Relaxed point defects in NiSi2 (Fm-3m)

Each is one defect in a periodic cell, named by the atoms that it adds and removes. Nearby atoms may have rearranged, and its site needn't be the most stable one. Unless it was free, the lattice is the bulk crystal's, which may come from another functional.

Sn in place of one Si atom (Ni16Si31Sn), relaxed in r2SCAN:
48
Lattice="-5.3845 5.3845 -5.3845 5.3845 5.3845 -5.3845 5.3845 -5.3845 -5.3845" pbc="T T T"
Si 6.736 1.349 -12.113
Si 6.733 4.029 -12.101
Si 4.077 4.074 -12.146
Si 1.351 6.733 -12.113
Si 4.032 6.732 -12.101
Ni 5.4 0.007 -10.763
Ni 8.073 2.692 -10.765
Ni 2.77 2.768 -10.841
Ni 0.009 5.398 -10.763
Ni 2.694 8.07 -10.765
Si 6.736 -1.344 -9.421
Sn 1.352 1.349 -9.421
Si 4.108 1.349 -9.421
Si 6.736 1.35 -9.421
Si 9.362 1.349 -9.421
Si 1.351 4.106 -9.421
Si 4.055 4.053 -9.419
Si -1.341 6.733 -9.421
Si 1.352 6.734 -9.421
Si 1.351 9.36 -9.421
Ni 8.072 0.005 -8.078
Ni 5.399 2.691 -8.078
Ni 2.694 5.396 -8.078
Ni 0.008 8.07 -8.078
Ni 2.77 -0.07 -8.002
Ni -0.068 2.768 -8.002
Si 4.012 4.009 -6.761
Si 4.077 -1.375 -6.696
Si 6.733 -1.331 -6.741
Si 1.351 1.349 -6.664
Si 4.055 1.35 -6.717
Si 6.736 4.029 -6.741
Si -1.373 4.074 -6.696
Si 1.352 4.053 -6.717
Si -1.329 6.731 -6.741
Si 4.031 6.734 -6.741
Ni 5.318 5.315 -5.455
Ni 0.009 0.007 -5.372
Ni 2.694 2.692 -5.374
Si 1.351 -1.343 -4.037
Si 4.032 -1.331 -4.038
Si -1.341 1.349 -4.037
Si 1.352 1.35 -4.036
Si -1.329 4.029 -4.038
Si 4.031 4.029 -4.035
Ni 2.694 0.005 -2.7
Ni 0.008 2.691 -2.7
Si 1.351 1.349 -1.41
